Relaxed structures from a DFT study of Ge on Pt's site at the coherent twin boundary on (111) in Pt (Fm-3m)

They can include metastable forms and reference structures, such as a clean host or a free molecule. Learned potentials proposed many of the starting structures, and made any amorphous part.

A guest at one site (GePt191), relaxed in r2SCAN:
192
Lattice="8.3613 -4.8274 0 0 9.6548 0 0 0 36.4897" pbc="T T T"
Pt 5.574 -3.218 2.234
Pt 1.395 -0.803 2.246
Pt 4.179 -0.803 2.246
Pt 6.964 -0.803 2.232
Pt 0.003 1.61 2.246
Pt 5.572 1.61 2.246
Pt 1.394 4.02 2.246
Pt 4.18 4.02 2.246
Pt 6.971 4.025 2.232
Pt 0 6.437 2.234
Pt 2.787 6.433 2.232
Pt 2.787 1.609 2.262
Pt 2.787 -1.609 4.512
Pt 5.577 -1.61 4.51
Pt 1.394 0.805 4.54
Pt 4.18 0.805 4.54
Pt 6.97 0.803 4.51
Pt 0 3.218 4.512
Pt 2.787 3.218 4.54
Pt 5.574 3.218 4.512
Pt 8.358 3.217 4.51
Pt 1.394 5.635 4.51
Pt 4.18 5.635 4.51
Pt 6.965 5.63 4.51
Pt 4.185 -2.398 6.784
Pt 6.979 -2.425 6.784
Pt 2.787 0.015 6.828
Pt 5.595 -0.012 6.785
Pt 1.407 2.406 6.828
Pt 4.167 2.406 6.828
Pt 6.957 2.402 6.784
Pt 0.016 4.824 6.784
Pt 5.559 4.824 6.784
Pt 8.34 4.815 6.785
Pt 2.787 4.852 6.785
Pt 1.389 7.257 6.784
Pt 5.574 -3.218 9.085
Pt 1.395 -0.776 9.085
Pt 4.179 -0.776 9.085
Pt 6.985 -0.815 9.085
Pt 0.026 1.596 9.085
Ge 2.787 1.609 9.085
Pt 5.549 1.596 9.085
Pt 1.418 4.007 9.085
Pt 4.156 4.007 9.085
Pt 6.95 4.013 9.085
Pt 0 6.437 9.085
Pt 2.787 6.457 9.085
Pt 2.787 0.015 11.342
Pt 1.407 2.406 11.342
Pt 4.167 2.406 11.342
Pt 4.185 -2.398 11.386
Pt 6.979 -2.425 11.386
Pt 5.595 -0.012 11.385
Pt 6.957 2.402 11.386
Pt 0.016 4.824 11.386
Pt 5.559 4.824 11.386
Pt 8.34 4.815 11.385
Pt 2.787 4.852 11.385
Pt 1.389 7.257 11.386
Pt 1.394 0.805 13.63
Pt 4.18 0.805 13.63
Pt 2.787 3.218 13.63
Pt 2.787 -1.609 13.659
Pt 5.577 -1.61 13.66
Pt 6.97 0.803 13.66
Pt 0 3.218 13.659
Pt 5.574 3.218 13.659
Pt 8.358 3.217 13.66
Pt 1.394 5.635 13.66
Pt 4.18 5.635 13.66
Pt 6.965 5.63 13.66
Pt 5.574 -3.218 15.936
Pt 1.395 -0.803 15.925
Pt 4.179 -0.803 15.925
Pt 6.964 -0.803 15.939
Pt 0.003 1.61 15.925
Pt 2.787 1.609 15.909
Pt 5.572 1.61 15.925
Pt 1.394 4.02 15.925
Pt 4.18 4.02 15.925
Pt 6.971 4.025 15.939
Pt 0 6.437 15.936
Pt 2.787 6.433 15.939
Pt 4.181 -2.412 18.21
Pt 6.969 -2.415 18.21
Pt 0 0 18.205
Pt 2.787 0.001 18.198
Pt 5.574 0 18.205
Pt 1.394 2.413 18.198
Pt 4.18 2.413 18.198
Pt 6.967 2.413 18.21
Pt 0.001 4.827 18.21
Pt 2.787 4.827 18.205
Pt 5.573 4.827 18.21
Pt 1.393 7.242 18.21
Pt 6.967 -4.024 20.485
Pt 2.787 -1.608 20.482
Pt 5.575 -1.609 20.485
Pt 1.393 0.804 20.476
Pt 4.181 0.804 20.476
Pt 6.968 0.804 20.485
Pt 0.001 3.218 20.482
Pt 2.787 3.218 20.476
Pt 5.573 3.218 20.482
Pt 1.394 5.633 20.485
Pt 4.18 5.633 20.485
Pt -0.001 8.046 20.485
Pt 5.574 -3.218 22.76
Pt 1.393 -0.803 22.756
Pt 4.181 -0.803 22.756
Pt 6.969 -0.805 22.759
Pt 0.001 1.608 22.756
Pt 2.787 1.609 22.752
Pt 5.573 1.608 22.756
Pt 1.395 4.023 22.756
Pt 4.179 4.023 22.756
Pt 6.966 4.022 22.759
Pt 0 6.437 22.76
Pt 2.787 6.438 22.759
Pt 4.181 -2.413 25.029
Pt 6.968 -2.414 25.029
Pt 0 0 25.028
Pt 2.787 0 25.027
Pt 5.574 0 25.028
Pt 1.394 2.413 25.027
Pt 4.18 2.413 25.027
Pt 6.967 2.413 25.029
Pt 0.001 4.827 25.029
Pt 2.787 4.828 25.028
Pt 5.573 4.827 25.029
Pt 1.393 7.242 25.029
Pt 6.968 -4.023 27.33
Pt 2.787 -1.609 27.33
Pt 5.574 -1.609 27.33
Pt 1.393 0.804 27.33
Pt 4.181 0.804 27.33
Pt 6.968 0.805 27.33
Pt 0 3.218 27.33
Pt 2.787 3.218 27.33
Pt 5.574 3.218 27.33
Pt 1.393 5.632 27.33
Pt 4.181 5.632 27.33
Pt 0 8.046 27.33
Pt 4.181 -2.413 29.631
Pt 6.968 -2.414 29.631
Pt 0 0 29.632
Pt 2.787 0 29.633
Pt 5.574 0 29.632
Pt 1.394 2.413 29.633
Pt 4.18 2.413 29.633
Pt 6.967 2.413 29.631
Pt 0.001 4.827 29.631
Pt 2.787 4.828 29.632
Pt 5.573 4.827 29.631
Pt 1.393 7.242 29.631
Pt 5.574 -3.218 31.9
Pt 1.393 -0.803 31.905
Pt 4.181 -0.803 31.905
Pt 6.969 -0.805 31.902
Pt 0.001 1.608 31.905
Pt 2.787 1.609 31.908
Pt 5.573 1.608 31.905
Pt 1.395 4.023 31.905
Pt 4.179 4.023 31.905
Pt 6.966 4.022 31.902
Pt 0 6.437 31.9
Pt 2.787 6.438 31.902
Pt 6.967 -4.024 34.175
Pt 2.787 -1.608 34.178
Pt 5.575 -1.609 34.175
Pt 1.393 0.804 34.184
Pt 4.181 0.804 34.184
Pt 6.968 0.804 34.175
Pt 0.001 3.218 34.178
Pt 2.787 3.218 34.184
Pt 5.573 3.218 34.178
Pt 1.394 5.633 34.175
Pt 4.18 5.633 34.175
Pt -0.001 8.046 34.175
Pt 4.181 -2.412 36.451
Pt 6.969 -2.415 36.451
Pt 0 0 36.456
Pt 2.787 0.001 36.462
Pt 5.574 0 36.456
Pt 1.394 2.413 36.462
Pt 4.18 2.413 36.462
Pt 6.967 2.413 36.451
Pt 0.001 4.827 36.451
Pt 2.787 4.827 36.456
Pt 5.573 4.827 36.451
Pt 1.393 7.242 36.451

A guest at one site (GePt191), relaxed in r2SCAN:
192
Lattice="8.3613 -4.8274 0 0 9.6548 0 0 0 36.4897" pbc="T T T"
Pt 5.572 -3.217 2.237
Pt 4.184 -0.807 2.237
Pt 6.968 -0.801 2.237
Pt 2.789 1.61 2.237
Pt 5.571 1.607 2.237
Pt 1.393 4.027 2.237
Pt 4.177 4.021 2.237
Pt 0 6.434 2.237
Pt 2.79 6.435 2.237
Pt 1.394 -0.805 2.262
Pt 0 1.61 2.262
Pt 6.967 4.022 2.262
Pt 6.986 -4.033 4.547
Pt 2.805 -1.62 4.512
Pt 5.593 -1.616 4.515
Pt 1.375 0.794 4.547
Pt 4.166 0.791 4.515
Pt 6.964 0.824 4.515
Pt 0 3.239 4.512
Pt 2.768 3.212 4.515
Pt 5.556 3.208 4.512
Pt 4.196 5.619 4.515
Pt 1.398 5.652 4.515
Pt 0 8.067 4.547
Pt 4.185 -2.416 6.779
Pt 6.983 -2.435 6.784
Ge 0 0 6.834
Pt 2.761 -0.002 6.784
Pt 5.574 0 6.777
Pt 1.378 2.392 6.784
Pt 4.176 2.411 6.779
Pt 6.979 2.438 6.784
Pt 0 4.833 6.779
Pt 2.787 4.827 6.777
Pt 5.601 4.825 6.784
Pt 1.382 7.265 6.784
Pt 5.564 -3.213 9.085
Pt 1.393 -0.804 9.063
Pt 4.176 -0.797 9.077
Pt 6.964 -0.812 9.077
Pt 0 1.609 9.063
Pt 2.797 1.615 9.085
Pt 5.583 1.609 9.077
Pt 1.398 4.015 9.077
Pt 4.185 4.03 9.077
Pt 6.968 4.023 9.063
Pt 0 6.425 9.085
Pt 2.779 6.437 9.077
Pt 4.173 -2.409 11.383
Pt 6.965 -2.418 11.384
Pt 0 0 11.376
Pt 2.785 0.005 11.384
Pt 5.574 0 11.381
Pt 1.396 2.409 11.384
Pt 4.188 2.418 11.383
Pt 6.973 2.414 11.384
Pt 0 4.819 11.383
Pt 2.787 4.827 11.381
Pt 5.577 4.832 11.384
Pt 1.388 7.241 11.384
Pt 6.967 -4.022 13.654
Pt 2.785 -1.608 13.654
Pt 5.571 -1.608 13.657
Pt 1.394 0.805 13.654
Pt 4.183 0.807 13.657
Pt 6.969 0.802 13.657
Pt 0 3.216 13.654
Pt 2.79 3.219 13.657
Pt 5.576 3.219 13.654
Pt 1.393 5.629 13.657
Pt 4.178 5.634 13.657
Pt 0 8.045 13.654
Pt 5.573 -3.218 15.932
Pt 1.394 -0.805 15.928
Pt 4.18 -0.804 15.931
Pt 6.968 -0.805 15.931
Pt 0 1.609 15.928
Pt 2.788 1.61 15.932
Pt 5.575 1.609 15.931
Pt 1.394 4.022 15.931
Pt 4.181 4.023 15.931
Pt 6.968 4.023 15.928
Pt 0 6.435 15.932
Pt 2.786 6.437 15.931
Pt 4.181 -2.414 18.208
Pt 6.968 -2.414 18.206
Pt 0 0 18.204
Pt 2.787 0 18.206
Pt 5.574 0 18.207
Pt 1.393 2.414 18.206
Pt 4.18 2.414 18.208
Pt 6.968 2.414 18.206
Pt 0 4.828 18.208
Pt 2.787 4.827 18.207
Pt 5.574 4.827 18.206
Pt 1.394 7.241 18.206
Pt 6.968 -4.023 20.482
Pt 2.787 -1.609 20.482
Pt 5.575 -1.609 20.483
Pt 1.393 0.804 20.482
Pt 4.18 0.804 20.483
Pt 6.968 0.805 20.483
Pt 0 3.218 20.482
Pt 2.787 3.218 20.483
Pt 5.574 3.218 20.482
Pt 1.394 5.632 20.483
Pt 4.181 5.632 20.483
Pt 0 8.046 20.482
Pt 5.574 -3.218 22.757
Pt 1.394 -0.805 22.757
Pt 4.18 -0.805 22.757
Pt 6.968 -0.805 22.757
Pt 0 1.609 22.757
Pt 2.787 1.609 22.757
Pt 5.574 1.609 22.757
Pt 1.393 4.023 22.757
Pt 4.181 4.023 22.757
Pt 6.968 4.023 22.757
Pt 0 6.437 22.757
Pt 2.787 6.437 22.757
Pt 4.181 -2.414 25.028
Pt 6.968 -2.414 25.029
Pt 0 0 25.03
Pt 2.787 0 25.029
Pt 5.574 0 25.028
Pt 1.393 2.413 25.029
Pt 4.181 2.414 25.028
Pt 6.968 2.414 25.029
Pt 0 4.827 25.028
Pt 2.787 4.827 25.028
Pt 5.575 4.828 25.029
Pt 1.393 7.241 25.029
Pt 6.967 -4.023 27.333
Pt 2.787 -1.609 27.331
Pt 5.574 -1.609 27.329
Pt 1.394 0.805 27.333
Pt 4.181 0.805 27.329
Pt 6.968 0.804 27.329
Pt 0 3.218 27.331
Pt 2.787 3.219 27.329
Pt 5.574 3.218 27.331
Pt 1.394 5.632 27.329
Pt 4.18 5.632 27.329
Pt 0 8.045 27.333
Pt 4.182 -2.415 29.63
Pt 6.969 -2.414 29.633
Pt 0 0 29.637
Pt 2.786 -0.001 29.633
Pt 5.574 0 29.629
Pt 1.392 2.414 29.633
Pt 4.179 2.413 29.63
Pt 6.967 2.415 29.633
Pt 0 4.829 29.63
Pt 2.787 4.827 29.629
Pt 5.575 4.827 29.633
Pt 1.394 7.242 29.633
Pt 5.575 -3.219 31.903
Pt 1.394 -0.805 31.909
Pt 4.181 -0.805 31.901
Pt 6.968 -0.804 31.901
Pt 0 1.609 31.909
Pt 2.787 1.609 31.903
Pt 5.574 1.609 31.901
Pt 1.393 4.023 31.901
Pt 4.18 4.022 31.901
Pt 6.967 4.023 31.909
Pt 0 6.437 31.903
Pt 2.788 6.437 31.901
Pt 6.969 -4.023 34.184
Pt 2.788 -1.609 34.179
Pt 5.576 -1.609 34.175
Pt 1.392 0.804 34.184
Pt 4.18 0.803 34.175
Pt 6.967 0.806 34.175
Pt 0 3.219 34.179
Pt 2.786 3.218 34.175
Pt 5.574 3.218 34.179
Pt 1.394 5.633 34.175
Pt 4.182 5.631 34.175
Pt 0 8.047 34.184
Pt 4.177 -2.412 36.446
Pt 5.574 0 36.449
Pt 4.184 2.416 36.446
Pt 0 4.823 36.446
Pt 2.787 4.827 36.449
Pt 6.968 -2.417 36.458
Pt 0 0 36.473
Pt 2.784 0.001 36.458
Pt 1.393 2.411 36.458
Pt 6.97 2.415 36.458
Pt 5.577 4.829 36.458
Pt 1.391 7.243 36.458

A guest at one site (GePt191), relaxed in r2SCAN:
192
Lattice="8.3613 -4.8274 0 0 9.6548 0 0 0 36.4897" pbc="T T T"
Pt 4.2 -0.816 2.238
Pt 6.986 -0.81 2.243
Pt 5.561 1.596 2.243
Pt 8.357 1.627 2.243
Pt 1.394 4.045 2.238
Pt 4.163 4.018 2.243
Pt 6.948 4.012 2.238
Pt 5.588 6.424 2.243
Pt 2.792 6.455 2.243
Pt 1.394 -0.786 2.272
Pt 0.016 1.6 2.272
Pt 2.771 1.6 2.272
Pt 6.993 -4.023 4.512
Pt 2.774 -1.588 4.512
Pt 5.574 -1.609 4.514
Ge 1.394 0.805 4.523
Pt 4.156 0.805 4.512
Pt 6.968 0.805 4.513
Pt 0.012 3.196 4.512
Pt 2.775 3.196 4.512
Pt 5.575 3.219 4.514
Pt 1.394 5.631 4.514
Pt 4.181 5.632 4.513
Pt 0.013 8.067 4.512
Pt 6.949 -2.403 6.785
Pt 0.015 0.009 6.751
Pt 2.772 0.009 6.751
Pt 5.561 0.013 6.781
Pt 8.356 -0.018 6.781
Pt 1.394 2.396 6.751
Pt 4.2 2.425 6.785
Pt 6.986 2.418 6.781
Pt 2.792 4.809 6.781
Pt 5.587 4.841 6.781
Pt 1.394 7.219 6.785
Pt 4.163 7.246 6.781
Pt 1.394 -0.802 9.06
Pt 4.194 -0.812 9.087
Pt 6.974 -0.804 9.089
Pt 0.002 1.608 9.06
Pt 2.785 1.608 9.06
Pt 5.571 1.604 9.089
Pt 8.358 1.614 9.089
Pt 1.394 4.039 9.087
Pt 4.175 4.023 9.089
Pt 6.954 4.015 9.087
Pt 2.79 6.442 9.089
Pt 5.577 6.431 9.089
Pt 4.184 -2.415 11.392
Pt 6.973 -2.417 11.382
Pt 0 0 11.371
Pt 2.787 0 11.371
Pt 5.576 -0.002 11.392
Pt 1.394 2.414 11.371
Pt 4.176 2.411 11.382
Pt 6.965 2.413 11.392
Pt 0.001 4.83 11.392
Pt 2.786 4.83 11.392
Pt 5.572 4.825 11.392
Pt 1.394 7.247 11.382
Pt 1.394 0.805 13.644
Pt 6.969 -4.024 13.654
Pt 2.787 -1.607 13.654
Pt 5.576 -1.61 13.661
Pt 4.179 0.804 13.654
Pt 6.968 0.805 13.661
Pt 0.002 3.218 13.654
Pt 2.786 3.218 13.654
Pt 5.572 3.217 13.661
Pt 1.394 5.635 13.661
Pt 4.181 5.632 13.661
Pt 0 8.047 13.654
Pt 5.575 -3.218 15.932
Pt 1.394 -0.804 15.927
Pt 4.18 -0.804 15.93
Pt 6.968 -0.805 15.932
Pt 0.001 1.609 15.927
Pt 2.786 1.609 15.927
Pt 5.574 1.609 15.932
Pt 1.394 4.022 15.93
Pt 4.18 4.022 15.932
Pt 6.969 4.023 15.93
Pt 0 6.437 15.932
Pt 2.787 6.437 15.932
Pt 4.181 -2.414 18.207
Pt 6.968 -2.414 18.207
Pt 0 0 18.205
Pt 2.787 0 18.205
Pt 5.574 0 18.207
Pt 1.394 2.413 18.205
Pt 4.18 2.413 18.207
Pt 6.968 2.414 18.207
Pt 0 4.828 18.207
Pt 2.787 4.828 18.207
Pt 5.574 4.827 18.207
Pt 1.394 7.242 18.207
Pt 6.968 -4.023 20.483
Pt 2.787 -1.609 20.483
Pt 5.575 -1.609 20.483
Pt 1.394 0.805 20.482
Pt 4.18 0.804 20.483
Pt 6.968 0.805 20.484
Pt 0 3.218 20.483
Pt 2.787 3.218 20.483
Pt 5.574 3.218 20.483
Pt 1.394 5.632 20.483
Pt 4.181 5.632 20.484
Pt 0 8.046 20.483
Pt 5.575 -3.218 22.758
Pt 1.394 -0.804 22.757
Pt 4.181 -0.805 22.758
Pt 6.968 -0.805 22.758
Pt 0 1.609 22.757
Pt 2.787 1.609 22.757
Pt 5.574 1.609 22.758
Pt 1.394 4.023 22.758
Pt 4.18 4.023 22.758
Pt 6.968 4.023 22.758
Pt 0 6.437 22.758
Pt 2.787 6.437 22.758
Pt 4.181 -2.414 25.029
Pt 6.969 -2.414 25.029
Pt 0 0 25.03
Pt 2.787 0 25.03
Pt 5.574 0 25.029
Pt 1.394 2.414 25.03
Pt 4.18 2.413 25.029
Pt 6.968 2.414 25.029
Pt 0 4.827 25.029
Pt 2.787 4.827 25.029
Pt 5.574 4.827 25.029
Pt 1.394 7.242 25.029
Pt 6.968 -4.023 27.332
Pt 2.787 -1.609 27.332
Pt 5.575 -1.61 27.329
Pt 1.394 0.805 27.334
Pt 4.18 0.804 27.332
Pt 6.968 0.805 27.328
Pt 0.001 3.218 27.332
Pt 2.786 3.218 27.332
Pt 5.573 3.218 27.329
Pt 1.394 5.633 27.329
Pt 4.181 5.632 27.328
Pt 0 8.046 27.332
Pt 4.181 -2.414 29.63
Pt 6.968 -2.414 29.632
Pt 0 0 29.637
Pt 2.787 0 29.637
Pt 5.574 0 29.63
Pt 1.394 2.414 29.637
Pt 4.18 2.413 29.632
Pt 6.967 2.414 29.63
Pt 0 4.828 29.63
Pt 2.787 4.828 29.63
Pt 5.574 4.827 29.63
Pt 1.394 7.242 29.632
Pt 5.575 -3.219 31.901
Pt 1.394 -0.804 31.909
Pt 4.18 -0.804 31.905
Pt 6.969 -0.805 31.901
Pt 0.001 1.609 31.909
Pt 2.786 1.609 31.909
Pt 5.573 1.608 31.901
Pt 1.394 4.023 31.905
Pt 4.179 4.023 31.901
Pt 6.968 4.023 31.905
Pt 0 6.438 31.901
Pt 2.788 6.438 31.901
Pt 6.97 -4.022 34.182
Pt 2.785 -1.607 34.182
Pt 5.571 -1.607 34.17
Pt 1.394 0.805 34.196
Pt 4.178 0.805 34.182
Pt 6.968 0.805 34.174
Pt 0.001 3.216 34.182
Pt 2.787 3.216 34.182
Pt 5.577 3.22 34.17
Pt 1.394 5.628 34.17
Pt 4.181 5.632 34.174
Pt 0.002 8.047 34.182
Pt 4.184 -2.416 36.451
Pt 6.966 -2.413 36.452
Pt 2.788 -0.001 36.475
Pt 5.578 -0.002 36.451
Pt 1.394 2.415 36.475
Pt 4.183 2.415 36.452
Pt 6.964 2.412 36.451
Pt 0 4.832 36.451
Pt 2.787 4.832 36.451
Pt 5.571 4.825 36.451
Pt 8.36 4.827 36.475
Pt 1.394 7.239 36.452

A guest at one site (GePt191), relaxed in r2SCAN:
192
Lattice="8.3613 -4.8274 0 0 9.6548 0 0 0 36.4897" pbc="T T T"
Pt 5.574 -3.218 2.239
Pt 1.407 -0.783 2.239
Pt 4.168 -0.783 2.239
Pt 6.967 -0.804 2.239
Pt 0.025 1.61 2.239
Ge 2.787 1.609 2.235
Pt 5.549 1.61 2.239
Pt 1.406 4.001 2.239
Pt 4.168 4.001 2.239
Pt 6.968 4.023 2.239
Pt 0 6.437 2.239
Pt 2.787 6.436 2.239
Pt 6.982 -4.01 4.51
Pt 5.556 -1.603 4.51
Pt 8.342 -1.598 4.514
Pt 1.411 0.814 4.48
Pt 4.164 0.814 4.48
Pt 6.954 0.818 4.51
Pt 2.787 3.199 4.48
Pt 5.594 3.229 4.514
Pt 1.389 5.613 4.51
Pt 4.185 5.613 4.51
Pt 2.787 8.023 4.514
Pt 0.019 8.051 4.51
Pt 6.964 -2.411 6.786
Pt 0 0 6.785
Pt 2.787 -0.002 6.764
Pt 5.574 0 6.785
Pt 8.357 0.002 6.786
Pt 1.392 2.415 6.764
Pt 4.182 2.415 6.764
Pt 6.972 2.417 6.786
Pt 2.787 4.827 6.785
Pt 5.579 4.829 6.786
Pt 1.394 7.236 6.786
Pt 4.18 7.236 6.786
Pt 5.574 -3.218 9.087
Pt 1.391 -0.801 9.081
Pt 4.184 -0.801 9.081
Pt 6.976 -0.809 9.092
Pt 0.002 1.605 9.081
Pt 2.787 1.609 9.067
Pt 5.572 1.605 9.081
Pt 1.398 4.023 9.081
Pt 4.176 4.023 9.081
Pt 6.96 4.018 9.092
Pt 0 6.437 9.087
Pt 2.787 6.446 9.092
Pt 4.181 -2.412 11.387
Pt 6.969 -2.415 11.387
Pt 0 0 11.387
Pt 2.787 0.002 11.38
Pt 5.575 0 11.387
Pt 1.395 2.413 11.38
Pt 4.179 2.413 11.38
Pt 6.966 2.412 11.387
Pt 0.002 4.827 11.387
Pt 2.787 4.828 11.387
Pt 5.572 4.827 11.387
Pt 1.393 7.243 11.387
Pt 6.968 -4.022 13.657
Pt 2.787 -1.609 13.657
Pt 5.574 -1.609 13.657
Pt 1.394 0.805 13.655
Pt 4.18 0.805 13.655
Pt 6.967 0.805 13.657
Pt 0 3.218 13.657
Pt 2.787 3.217 13.655
Pt 5.574 3.218 13.657
Pt 1.393 5.631 13.657
Pt 4.181 5.631 13.657
Pt 0.001 8.046 13.657
Pt 5.574 -3.218 15.931
Pt 1.394 -0.804 15.931
Pt 4.18 -0.804 15.931
Pt 6.968 -0.804 15.931
Pt 0 1.609 15.931
Pt 2.787 1.609 15.93
Pt 5.574 1.609 15.931
Pt 1.394 4.022 15.931
Pt 4.181 4.022 15.931
Pt 6.968 4.023 15.931
Pt 0 6.437 15.931
Pt 2.787 6.436 15.931
Pt 4.181 -2.414 18.207
Pt 6.968 -2.414 18.207
Pt 0 0 18.207
Pt 2.787 0 18.207
Pt 5.574 0 18.207
Pt 1.394 2.414 18.207
Pt 4.181 2.414 18.207
Pt 6.968 2.414 18.207
Pt 0 4.827 18.207
Pt 2.787 4.827 18.207
Pt 5.574 4.827 18.207
Pt 1.393 7.241 18.207
Pt 6.968 -4.023 20.483
Pt 2.787 -1.609 20.483
Pt 5.574 -1.609 20.483
Pt 1.394 0.805 20.484
Pt 4.18 0.805 20.484
Pt 6.968 0.804 20.483
Pt 0 3.218 20.483
Pt 2.787 3.218 20.484
Pt 5.574 3.218 20.483
Pt 1.394 5.632 20.483
Pt 4.18 5.632 20.483
Pt 0 8.046 20.483
Pt 5.574 -3.218 22.757
Pt 1.394 -0.804 22.758
Pt 4.181 -0.804 22.758
Pt 6.968 -0.805 22.758
Pt 0 1.609 22.758
Pt 2.787 1.609 22.76
Pt 5.574 1.609 22.758
Pt 1.394 4.023 22.758
Pt 4.181 4.023 22.758
Pt 6.968 4.023 22.758
Pt 0 6.437 22.757
Pt 2.787 6.436 22.758
Pt 4.18 -2.414 25.028
Pt 6.968 -2.413 25.028
Pt 0.001 0.001 25.03
Pt 2.787 0.001 25.032
Pt 5.573 0.001 25.03
Pt 1.394 2.413 25.032
Pt 4.18 2.413 25.032
Pt 6.968 2.414 25.028
Pt -0.001 4.827 25.028
Pt 2.787 4.826 25.03
Pt 5.575 4.827 25.028
Pt 1.394 7.241 25.028
Pt 6.968 -4.023 27.329
Pt 2.787 -1.609 27.33
Pt 5.574 -1.609 27.329
Pt 1.393 0.805 27.337
Pt 4.181 0.805 27.337
Pt 6.968 0.805 27.329
Pt 0 3.218 27.33
Pt 2.787 3.218 27.337
Pt 5.575 3.218 27.33
Pt 1.393 5.632 27.329
Pt 4.181 5.632 27.329
Pt 0 8.045 27.329
Pt 4.181 -2.412 29.63
Pt 6.969 -2.415 29.63
Pt 0 0 29.633
Pt 2.787 0.001 29.638
Pt 5.574 0 29.633
Pt 1.394 2.413 29.638
Pt 4.18 2.413 29.638
Pt 6.967 2.413 29.63
Pt 0.001 4.827 29.63
Pt 2.787 4.827 29.633
Pt 5.573 4.827 29.63
Pt 1.393 7.243 29.63
Pt 5.574 -3.218 31.9
Pt 1.396 -0.803 31.907
Pt 4.178 -0.803 31.907
Pt 6.964 -0.802 31.896
Pt 0.002 1.61 31.907
Pt 2.787 1.609 31.92
Pt 5.572 1.61 31.907
Pt 1.394 4.02 31.907
Pt 4.18 4.02 31.907
Pt 6.971 4.025 31.896
Pt 0 6.437 31.9
Pt 2.787 6.432 31.896
Pt 5.578 -1.611 34.175
Pt 8.359 -1.608 34.176
Pt 1.393 0.804 34.197
Pt 4.182 0.804 34.197
Pt 6.971 0.803 34.175
Pt 2.787 3.219 34.197
Pt 5.576 3.22 34.176
Pt 8.358 3.216 34.175
Pt 1.394 5.636 34.175
Pt 4.181 5.636 34.175
Pt 6.964 5.63 34.175
Pt 2.787 8.043 34.176
Pt 4.185 -2.396 36.457
Pt 6.981 -2.426 36.457
Pt 2.787 0.018 36.484
Pt 5.593 -0.011 36.452
Pt 1.409 2.405 36.484
Pt 4.165 2.405 36.484
Pt 6.955 2.401 36.457
Pt 0.017 4.823 36.457
Pt 2.787 4.849 36.452
Pt 5.557 4.823 36.457
Pt 8.343 4.817 36.452
Pt 1.389 7.258 36.457
